Relaxed point defects in Sr2GeO4 (Pna21)

Each is one defect in a periodic cell, named by the atoms that it adds and removes. Nearby atoms may have rearranged, and its site needn't be the most stable one. Unless it was free, the lattice is the bulk crystal's, which may come from another functional.

Al in place of one Ge atom (AlGe15O64Sr32, charge +1), loosely relaxed in r2SCAN:
112
Lattice="0 5.8771 -9.9356 0 -5.8771 -9.9356 -14.3065 0 0" pbc="T T T"
O -11.441 0.778 -18.538
O -6.661 0.115 -17.714
O -0.12 -0.245 -17.238
Sr -8.961 1.308 -17.144
O -3.584 0.007 -16.275
Sr -12.554 1.112 -16.325
Sr -5.422 1.72 -16.246
O -9.964 -0.293 -15.581
Ge -10.93 -1.687 -15.012
Ge -3.783 -1.251 -15.042
Sr -0.625 -1.281 -14.923
O -0.54 1.296 -14.891
O -7.721 1.568 -14.87
Sr -7.799 -1.716 -14.829
O -5.382 -1.917 -14.699
O -12.51 -0.961 -14.704
O -12.256 2.27 -14
O -5.135 0.88 -13.784
O -2.834 -0.829 -13.574
O -10.062 -2.116 -13.496
Sr -9.942 1.069 -13.459
Ge -13.903 1.74 -13.457
Sr -2.885 1.725 -13.543
O -9.925 3.631 -13.525
Ge -6.793 1.268 -13.375
O -0.33 3.217 -12.785
O -0.446 -2.726 -12.678
O -7.593 -0.158 -12.643
O -7.154 -3.217 -12.374
O -14.021 0.432 -12.29
O -7.036 2.65 -12.308
Sr -12.455 -1.577 -12.163
Sr -5.33 -1.379 -12.186
Sr -5.292 4.51 -12.181
Sr -12.455 4.371 -12.057
O -3.503 2.891 -11.376
O -3.548 -2.955 -11.327
Sr -1.729 -1.142 -11.271
O -10.683 0.028 -11.291
Sr -8.881 4.072 -11.254
Sr -1.745 4.741 -11.286
Sr -8.907 -1.792 -11.19
O -11.38 -3.135 -10.585
O -4.252 0.199 -10.641
O -11.427 2.725 -10.598
Ge -3.361 -4.202 -10.081
Ge -3.359 1.664 -10.107
Ge -10.505 -4.604 -10.044
Sr -6.518 -4.313 -9.983
Ge -10.527 1.274 -10.048
Sr -6.504 1.579 -9.973
Sr -13.667 -4.497 -9.947
O -6.573 -1.743 -9.885
O -13.693 -1.216 -9.908
Sr -13.657 1.332 -9.929
O -6.511 4.115 -9.873
O -13.683 4.678 -9.915
O -1.741 -4.816 -9.761
O -1.739 1.045 -9.786
O -8.891 -3.987 -9.71
O -8.904 1.885 -9.729
O -1.982 3.921 -8.879
O -1.965 -1.958 -8.834
O -9.114 4.887 -8.82
O -9.131 -0.963 -8.685
O -4.265 -3.77 -8.592
O -4.25 2.108 -8.613
Sr -4.255 -1.218 -8.535
O -11.404 0.858 -8.537
Sr -11.391 4.136 -8.492
Ge -0.329 4.317 -8.45
Sr -4.251 4.678 -8.52
Sr -11.407 -1.728 -8.383
Ge -0.301 -1.583 -8.42
Ge -7.442 -1.351 -8.369
Ge -7.449 4.512 -8.404
O -6.679 0.156 -7.78
O -13.888 2.849 -7.765
O -13.832 -3.047 -7.737
O -0.081 -0.26 -7.27
Sr -8.985 1.339 -7.261
Sr -1.867 1.629 -7.27
Sr -1.828 -4.239 -7.247
O -7.217 -2.655 -7.212
O -7.281 3.193 -7.237
O -10.732 -3.027 -6.356
O -3.62 -0.021 -6.361
Sr -12.689 1.318 -6.329
Sr -5.411 1.75 -6.333
O -10.758 2.921 -6.306
O -2.915 3.175 -5.708
O -2.798 -2.662 -5.645
O -11.001 -0.34 -5.446
Ge -3.779 -1.26 -5.103
Sr -0.675 -1.224 -4.962
Al -11.099 -2.251 -4.87
O -0.662 1.317 -4.93
O -7.959 1.447 -4.935
Sr -7.783 -1.782 -4.84
O -12.276 -0.879 -4.768
O -5.345 -1.979 -4.741
O -5.25 0.948 -3.93
O -12.382 2.059 -3.882
O -2.875 -0.765 -3.628
Sr -2.973 1.769 -3.597
Sr -10.17 1.204 -3.525
Ge -6.921 1.248 -3.476
Ge -14.041 1.68 -3.445
O -7.551 -0.207 -2.673
O -14.2 0.311 -2.35
O -10.674 0.045 -1.377
O -4.237 0.212 -0.706

Al in place of one Ge atom (AlGe15O64Sr32, atomic moments summing to 0.9 μB), loosely relaxed in r2SCAN:
112
Lattice="0 5.8771 -9.9356 0 -5.8771 -9.9356 -14.3065 0 0" pbc="T T T"
O -11.43 0.804 -18.508
O -6.684 0.119 -17.675
O -0.075 -0.257 -17.225
Sr -8.981 1.321 -17.146
O -3.599 -0.025 -16.279
Sr -12.545 1.191 -16.24
Sr -5.423 1.736 -16.223
O -9.992 -0.248 -15.552
Ge -10.926 -1.679 -15.019
Ge -3.778 -1.272 -15.033
Sr -7.802 -1.678 -14.855
Sr -0.616 -1.299 -14.897
O -0.627 1.269 -14.863
O -7.756 1.663 -14.855
O -5.387 -1.918 -14.711
O -12.52 -1.002 -14.675
O -5.172 0.936 -13.786
O -12.359 2.119 -13.84
O -10.044 -2.183 -13.538
O -2.871 -0.827 -13.546
Sr -10.047 1.278 -13.535
Sr -2.912 1.73 -13.497
Ge -6.838 1.305 -13.368
Ge -14.005 1.646 -13.39
O -0.428 -2.777 -12.7
O -7.584 -0.165 -12.68
O -0.454 3.109 -12.702
O -7.09 -3.201 -12.309
O -14.171 0.303 -12.265
O -7.061 2.649 -12.251
Sr -12.453 -1.6 -12.17
Sr -5.317 -1.351 -12.192
Sr -12.456 4.301 -12.166
Sr -5.317 4.517 -12.174
O -10.676 0.05 -11.37
O -3.539 -2.968 -11.319
Sr -8.904 -1.772 -11.25
Sr -1.724 -1.174 -11.259
O -3.547 2.902 -11.315
Sr -8.895 4.107 -11.263
Sr -1.745 4.703 -11.249
O -11.413 -3.137 -10.574
O -4.258 0.203 -10.617
O -11.405 2.729 -10.646
Ge -3.364 -4.211 -10.067
Ge -10.521 1.268 -10.096
Ge -3.371 1.66 -10.066
Ge -10.521 -4.6 -10.047
Sr -13.661 -4.56 -9.922
Sr -6.525 -4.281 -9.948
O -6.536 -1.712 -9.896
O -13.693 -1.239 -9.899
Sr -13.666 1.327 -9.931
Sr -6.526 1.606 -9.932
O -6.515 4.156 -9.872
O -13.683 4.619 -9.897
O -1.75 -4.834 -9.735
O -8.904 -3.979 -9.731
O -1.753 1.039 -9.748
O -8.915 1.896 -9.73
O -1.971 -1.974 -8.821
O -9.125 -0.965 -8.794
O -1.978 3.912 -8.821
O -9.12 4.91 -8.824
O -4.275 -3.775 -8.584
O -11.434 0.835 -8.614
O -4.268 2.1 -8.573
Sr -4.256 -1.225 -8.522
Sr -11.399 4.144 -8.532
Sr -4.261 4.666 -8.516
Sr -11.386 -1.729 -8.422
Ge -0.303 -1.601 -8.413
Ge -7.454 -1.349 -8.407
Ge -0.31 4.282 -8.412
Ge -7.461 4.525 -8.4
O -13.855 -3.071 -7.723
O -6.715 0.135 -7.738
O -13.882 2.806 -7.726
O -7.224 -2.674 -7.271
O -0.088 -0.273 -7.274
O -7.273 3.189 -7.262
Sr -1.834 -4.273 -7.225
Sr -9.033 1.317 -7.232
Sr -1.843 1.605 -7.229
O -10.784 2.977 -6.36
O -10.697 -2.977 -6.329
O -3.622 -0.03 -6.344
Sr -12.588 1.211 -6.318
Sr -5.439 1.742 -6.3
O -2.906 -2.719 -5.659
O -10.426 -0.179 -5.707
O -2.878 3.159 -5.653
Al -10.914 -1.793 -5.085
Ge -3.805 -1.272 -5.094
Sr -0.685 -1.303 -4.965
Sr -7.795 -1.679 -4.929
O -0.654 1.239 -4.915
O -7.831 1.556 -4.936
O -12.516 -1.118 -4.777
O -5.403 -1.926 -4.749
O -5.198 0.95 -3.873
O -12.352 1.928 -3.871
O -9.976 -2.062 -3.626
O -2.893 -0.83 -3.611
Sr -10.087 1.136 -3.564
Sr -2.923 1.727 -3.566
Ge -6.866 1.297 -3.447
Ge -14.023 1.609 -3.441
O -7.567 -0.162 -2.701
O -14.235 0.275 -2.311
O -10.713 0.037 -1.362
O -4.245 0.207 -0.692

Al in place of one Ge atom (AlGe31O128Sr64, charge -1), relaxed in r2SCAN:
224
Lattice="0 11.7542 9.9356 0 11.7542 -9.9356 -14.3065 0 9.9356" pbc="T T T"
O -0.071 11.49 -7.287
Sr -1.832 13.346 -7.224
O -3.608 11.723 -6.352
Ge -3.785 10.479 -5.102
Sr -0.626 10.441 -4.967
Sr -0.588 16.318 -4.975
O -0.624 7.126 -4.924
O -0.64 12.997 -4.921
O -5.181 12.717 -3.858
Sr -2.894 7.6 -3.555
O -2.883 10.918 -3.613
Sr -2.899 13.484 -3.56
O -2.884 16.794 -3.613
Ge -6.851 13.08 -3.448
O -0.437 8.955 -2.759
O -7.596 11.606 -2.762
O -0.468 14.814 -2.742
O -7.058 8.56 -2.326
Sr -5.315 10.416 -2.26
O -7.069 14.42 -2.326
Sr -5.312 16.288 -2.263
O -3.546 8.785 -1.381
O -10.697 11.783 -1.388
O -3.546 14.663 -1.38
Sr -1.735 4.695 -1.325
Sr -8.899 9.978 -1.328
Sr -1.731 10.563 -1.315
Sr -1.722 16.446 -1.325
O -4.243 6.081 -0.693
O -4.242 11.958 -0.688
O -4.242 17.84 -0.694
Ge -3.364 7.54 -0.133
Ge -10.514 13.022 -0.132
Ge -3.362 13.419 -0.133
Ge -3.36 19.297 -0.134
Sr -6.513 7.493 -0.006
O -6.528 10.069 0.038
Sr -6.512 13.373 0.01
O -6.51 15.943 0.025
O -1.75 6.915 0.193
O -8.9 7.778 0.204
O -1.75 12.792 0.201
O -8.898 13.643 0.193
O -1.746 18.674 0.201
O -1.972 3.899 1.102
O -1.969 9.78 1.119
O -9.128 10.781 1.106
O -1.971 15.655 1.117
O -9.105 16.671 1.075
O -1.97 21.54 1.116
O -11.424 12.574 1.349
O -4.268 2.102 1.354
Sr -4.254 4.659 1.409
O -4.271 7.98 1.353
Sr -11.409 10.034 1.43
Sr -4.256 10.537 1.416
O -4.265 13.857 1.356
Sr -4.249 16.415 1.406
O -4.265 19.738 1.353
Ge -0.302 4.267 1.517
Ge -7.458 4.541 1.516
Ge -0.298 10.143 1.528
Ge -7.461 10.423 1.523
Sr -11.357 15.893 1.52
Ge -0.302 16.024 1.526
Ge -7.444 16.298 1.507
Ge -0.301 21.905 1.527
O -6.712 6.014 2.21
O -6.706 11.891 2.211
O -13.88 14.546 2.219
O -6.697 17.772 2.19
O -7.237 3.202 2.642
O -0.087 5.618 2.625
O -7.234 9.082 2.645
O -0.079 11.486 2.65
O -7.222 14.955 2.623
Sr -8.987 7.215 2.708
Sr -1.82 7.474 2.713
Sr -9.01 13.113 2.725
Sr -1.836 13.349 2.711
O -0.082 17.361 2.653
Sr -9.002 18.952 2.71
Sr -1.833 19.23 2.709
Sr -5.417 1.756 3.643
O -3.608 5.848 3.58
Sr -12.566 7.055 3.646
Sr -5.417 7.637 3.644
O -10.754 8.835 3.593
O -3.605 11.729 3.585
O -10.72 14.685 3.647
O -3.604 17.602 3.584
Sr -5.424 19.38 3.646
Sr -12.544 12.982 3.664
Sr -5.425 13.518 3.651
O -10.099 17.42 4.206
O -2.912 3.138 4.267
O -10.057 5.658 4.272
O -2.901 9.025 4.276
O -10.012 11.522 4.293
O -2.917 14.899 4.277
O -2.899 20.777 4.279
Ge -10.942 4.201 4.829
Ge -3.777 4.602 4.829
Ge -10.923 10.084 4.842
Ge -3.78 10.485 4.833
Al -10.942 15.979 4.825
Ge -3.801 16.359 4.833
Sr -7.877 16.017 4.948
O -7.777 1.681 5.002
Sr -7.79 4.251 4.965
O -0.635 7.138 5.012
O -7.774 7.556 5.002
Sr -7.791 10.142 4.975
Sr -0.628 10.425 4.969
O -0.621 13.009 5.008
O -7.757 13.442 5.006
Sr -0.641 16.311 4.973
O -7.761 19.295 5.003
Sr -7.8 21.862 4.974
O -5.396 3.98 5.157
O -12.554 4.828 5.164
O -5.393 9.859 5.164
O -12.538 10.713 5.158
O -5.423 15.75 5.151
O -12.551 16.592 5.152
O -5.401 21.61 5.161
O -5.176 6.843 6.077
O -12.334 7.844 6.076
O -5.168 12.725 6.084
O -12.357 13.707 6.115
O -5.171 18.604 6.088
O -12.335 19.626 6.093
O -10.033 3.759 6.313
O -10.03 9.615 6.327
O -2.874 10.923 6.321
Sr -10.057 13.084 6.332
O -10.041 15.608 6.33
O -2.887 16.792 6.318
Sr -10.071 18.737 6.323
O -10.03 21.378 6.318
Sr -10.05 1.203 6.376
Sr -10.051 7.085 6.368
Sr -2.889 7.595 6.378
Sr -2.893 13.478 6.378
Ge -6.844 7.21 6.488
Ge -13.999 7.479 6.496
Ge -6.839 13.09 6.494
Ge -14.024 13.346 6.504
Ge -6.843 18.964 6.497
Ge -13.999 19.233 6.49
O -7.587 5.733 7.173
O -0.44 8.958 7.178
O -7.571 11.611 7.182
O -0.438 14.832 7.178
O -7.577 17.499 7.204
O -14.223 6.138 7.618
O -7.065 8.551 7.609
O -14.243 11.999 7.621
O -7.059 14.418 7.629
Sr -12.433 16.024 7.607
O -14.226 17.905 7.626
Sr -12.462 4.276 7.692
Sr -12.458 10.162 7.673
Sr -5.309 10.414 7.674
Sr -5.325 16.286 7.668
Sr -12.461 21.898 7.678
O -10.685 5.913 8.523
O -10.688 11.794 8.53
Sr -8.892 4.11 8.608
O -3.537 8.79 8.555
Sr -8.889 10.006 8.601
Sr -1.723 10.574 8.615
O -3.541 14.661 8.553
Sr -8.908 15.875 8.584
O -10.713 17.668 8.57
O -11.399 8.606 9.237
O -4.24 11.96 9.244
O -11.401 14.484 9.246
O -11.392 2.734 9.264
O -11.401 20.376 9.272
Ge -10.511 7.145 9.785
Ge -10.515 13.025 9.79
Ge -3.36 13.419 9.803
Ge -10.516 18.912 9.808
Sr -13.653 1.319 9.947
Sr -6.513 7.504 9.936
Sr -13.662 13.078 9.928
Sr -6.512 13.378 9.934
Sr -13.656 18.938 9.933
O -13.68 4.604 9.969
Sr -13.655 7.178 9.959
O -6.522 10.074 9.974
O -13.676 10.499 9.979
O -6.517 15.945 9.977
O -13.68 16.373 9.979
O -13.681 22.252 9.976
O -8.9 7.78 10.115
O -1.745 12.794 10.131
O -8.903 13.65 10.135
O -9.122 10.788 11.045
O -9.124 16.669 11.046
O -11.417 6.703 11.267
Sr -11.403 10.012 11.348
Sr -4.253 10.54 11.347
O -11.421 12.578 11.279
Sr -11.404 15.91 11.325
O -11.418 18.471 11.3
Ge -7.455 10.418 11.458
O -6.711 11.895 12.144
O -13.858 8.672 12.153
O -13.868 14.548 12.151
O -13.867 20.428 12.152
O -7.23 9.083 12.583
Sr -8.993 13.085 12.64
O -10.761 8.845 13.512
O -10.762 14.714 13.512
Sr -12.521 6.983 13.608
Sr -12.565 12.928 13.578
O -10.054 11.535 14.217
Ge -10.94 10.073 14.774
O -12.546 10.722 15.107
O -12.329 13.725 16.016
Ge -13.997 13.358 16.428
O -14.217 12.02 17.553
